Relaxed surfaces of Sc4As3S (Cmmm)

Miller indices refer to the conventional cell with roughly a = 7.7 Å, b = 10.8 Å, c = 3.8 Å. A slab's termination, or an adsorbate's site, needn't be the most stable one. Unless it was free, the lattice is the bulk crystal's, which may come from another functional.

A (010) slab with AsSSc2 beyond the crystal's formula (As7S3Sc10), relaxed in r2SCAN:
20
Lattice="3.8268 0 0 0 7.6626 0 0 0 25.7182" pbc="T T F"
As 1.913 3.831 7.287
S 1.913 0 7.419
Sc 0 1.936 7.597
Sc 0 5.726 7.597
Sc 1.913 0 10.174
As 0 1.92 10.171
Sc 1.913 3.831 10.176
As 0 5.742 10.171
As 1.913 0 12.859
Sc 0 1.921 12.859
S 1.913 3.831 12.859
Sc 0 5.742 12.859
Sc 1.913 0 15.545
As 0 1.92 15.547
Sc 1.913 3.831 15.542
As 0 5.742 15.547
Sc 0 1.936 18.122
Sc 0 5.726 18.122
S 1.913 0 18.299
As 1.913 3.831 18.431

A (010) slab with S2 beyond the crystal's formula (As12S6Sc16), relaxed in r2SCAN:
34
Lattice="3.8268 0 0 0 15.3251 0 0 0 25.7182" pbc="T T F"
As 1.913 3.831 7.347
S 1.913 0.239 7.502
S 1.913 7.423 7.502
Sc 0 1.888 7.556
Sc 0 5.774 7.556
Sc 1.913 7.738 9.979
Sc 1.913 15.249 9.979
Sc 1.913 3.831 10.086
As 0 9.651 10.097
As 0 13.336 10.097
As 0 1.912 10.211
As 0 5.751 10.211
Sc 1.913 11.494 10.318
S 1.913 3.831 12.824
Sc 0 9.536 12.826
Sc 0 13.452 12.826
As 1.913 0 12.859
Sc 0 1.873 12.892
Sc 0 5.789 12.892
As 1.913 7.663 12.859
S 1.913 11.494 12.894
Sc 1.913 3.831 15.401
As 0 9.574 15.507
As 0 13.413 15.507
As 0 1.989 15.621
As 0 5.674 15.621
Sc 1.913 11.494 15.632
Sc 1.913 0.076 15.739
Sc 1.913 7.587 15.739
S 1.913 7.902 18.217
Sc 0 9.551 18.162
Sc 0 13.437 18.162
S 1.913 15.086 18.217
As 1.913 11.494 18.371
